Relaxed structures: Fm-3m InTe(110) on Fm-3m Cu(110)

3 cells of InTe(110) on 9 of Cu(110), with [1-12] along [1-1-4]; the film is strained by −0.2% and −0.2% in the plane and +0.4% along its normal. The learned potential PET-MAD placed the film on the substrate, for up to three pairs of terminations. DFT then relaxed up to 6 Å on each side of the interface, with the rest of the substrate held and the rest of the film rigid, and the same atoms of each slab alone.

The interface (90 Cu, 18 In and 18 Te atoms), relaxed in r2SCAN+rVV10:
126
Lattice="2.5239 7.1388 0 -10.0957 3.5694 0 0 0 38.4" pbc="T T F"
Cu -3.782 1.783 7.099
Cu -1.258 1.783 7.099
Cu -8.83 5.352 7.099
Cu -6.306 5.352 7.099
Cu -3.782 5.352 7.099
Cu -1.258 5.352 7.099
Cu 1.266 5.352 7.099
Cu -6.306 8.921 7.099
Cu -3.782 8.921 7.099
Cu -10.092 3.568 8.234
Cu -7.568 3.568 8.234
Cu -5.044 3.568 8.234
Cu -2.52 3.568 8.234
Cu 0.004 3.568 8.234
Cu -7.568 7.137 8.234
Cu -5.044 7.137 8.234
Cu -2.52 7.137 8.234
Cu 0.004 7.137 8.234
Cu -3.781 1.785 9.531
Cu -1.257 1.785 9.531
Cu -8.829 5.354 9.531
Cu -6.305 5.354 9.531
Cu -3.781 5.354 9.531
Cu -1.257 5.354 9.531
Cu 1.267 5.354 9.531
Cu -6.305 8.924 9.531
Cu -3.781 8.924 9.531
Cu -10.094 3.569 10.766
Cu -7.57 3.569 10.766
Cu -5.046 3.569 10.766
Cu -2.523 3.569 10.766
Cu 0.001 3.569 10.766
Cu -7.57 7.139 10.766
Cu -5.046 7.139 10.766
Cu -2.523 7.139 10.766
Cu 0.001 7.139 10.766
Cu -3.786 1.785 12.005
Cu -1.262 1.785 12.005
Cu -8.834 5.354 12.005
Cu -6.31 5.354 12.005
Cu -3.786 5.354 12.005
Cu -1.262 5.354 12.005
Cu 1.262 5.354 12.005
Cu -6.31 8.924 12.005
Cu -3.786 8.923 12.005
Cu -7.574 3.568 13.258
Cu -5.052 3.57 13.276
Cu -2.529 3.577 13.267
Cu 0 3.574 13.268
Cu -7.574 7.142 13.268
Cu -5.049 7.136 13.284
Cu -2.528 7.135 13.271
Cu -0.003 7.134 13.269
Cu -7.571 10.699 13.269
Cu -3.786 1.782 14.511
Cu -1.263 1.786 14.51
Cu -8.845 5.355 14.504
Cu -6.314 5.364 14.524
Cu -3.798 5.354 14.544
Cu -1.267 5.351 14.527
Cu 1.258 5.359 14.534
Cu -6.309 8.917 14.529
Cu -3.788 8.911 14.526
Cu -7.57 3.571 15.737
Cu -5.059 3.569 15.792
Cu -2.529 3.578 15.777
Cu -0.007 3.592 15.784
Cu -5.049 7.133 15.847
Cu -2.53 7.109 15.78
Cu -0.01 7.122 15.78
Cu 2.512 7.134 15.788
Cu -7.581 7.156 15.776
Cu -3.821 1.784 17.01
Cu -1.27 1.784 16.979
Cu -8.829 5.357 16.994
Cu -6.292 5.372 17.043
Cu -3.798 8.916 17.031
Cu -3.786 5.318 17.114
Cu -1.262 5.351 17.109
Cu 1.241 5.362 17.095
Cu -6.329 8.951 17.071
Cu -7.582 3.584 18.15
Cu -7.572 7.128 18.209
Cu -2.514 7.138 18.221
Cu -2.555 3.483 18.255
Cu -0.013 3.507 18.279
Cu -10.066 3.637 18.31
Cu -5.079 3.573 18.285
Cu -5.064 7.171 18.35
Cu -0.021 7.208 18.27
Te -1.329 1.812 19.944
In 1.282 5.457 19.862
In -2.763 5.018 20.241
Te -3.442 7.868 20.444
In -6.63 3.701 20.502
Te -7.305 6.584 20.64
In -3.535 1.25 22.28
Te -0.421 5.328 22.278
In 0.485 2.395 22.448
Te -4.529 4.219 22.53
Te -6.235 10.155 22.452
In -5.326 7.242 22.689
Te -1.574 1.835 24.617
Te -7.502 6.593 24.636
Te -3.162 7.834 24.615
In -6.691 3.61 24.741
In 1.777 6.018 24.725
In -2.402 4.823 24.773
In 0.534 2.462 26.803
In -5.356 7.221 26.803
In -1.149 8.411 26.803
Te -4.514 4.249 26.888
Te -0.307 5.439 26.888
Te -6.197 10.198 26.888
Te -1.565 1.862 28.944
Te -7.455 6.621 28.944
Te -3.248 7.811 28.944
In -6.606 3.651 29.292
In -2.4 4.84 29.292
In 1.807 6.03 29.292
In 0.538 2.452 31.089
In -5.351 7.211 31.089
In -1.145 8.401 31.089
Te -4.505 4.24 31.337
Te -0.298 5.43 31.337
Te -6.188 10.19 31.337

The strained slab of Fm-3m InTe(110) alone (18 In and 18 Te atoms), relaxed in r2SCAN+rVV10:
36
Lattice="2.5239 7.1388 0 -10.0957 3.5694 0 0 0 25.6" pbc="T T F"
In -6.56 3.682 7.208
In -2.513 4.769 7.207
Te -1.542 1.547 7.321
Te -7.526 6.905 7.321
Te -3.272 7.796 7.427
In 1.775 6.01 7.939
In 0.513 2.441 9.327
In -5.351 7.209 9.387
In -1.192 8.381 9.387
Te -4.536 4.225 9.536
Te -8.595 3.131 9.578
Te -0.476 5.32 9.575
Te -1.588 1.821 11.674
Te -7.483 6.638 11.674
Te -3.273 7.799 11.718
In -6.59 3.668 11.841
In -2.478 4.79 11.841
In 1.776 6.014 11.851
In 0.512 2.446 13.855
Te -4.535 4.232 13.94
Te -0.329 5.422 13.94
In -5.377 7.205 13.855
In -1.17 8.394 13.855
Te -6.218 10.181 13.94
Te -1.587 1.845 15.995
Te -7.476 6.605 15.995
Te -3.27 7.794 15.995
In -6.628 3.634 16.344
In -2.421 4.824 16.344
In 1.786 6.014 16.344
In 0.516 2.435 18.14
In -5.373 7.194 18.14
In -1.166 8.384 18.14
Te -4.526 4.224 18.389
Te -0.32 5.414 18.389
Te -6.209 10.173 18.389
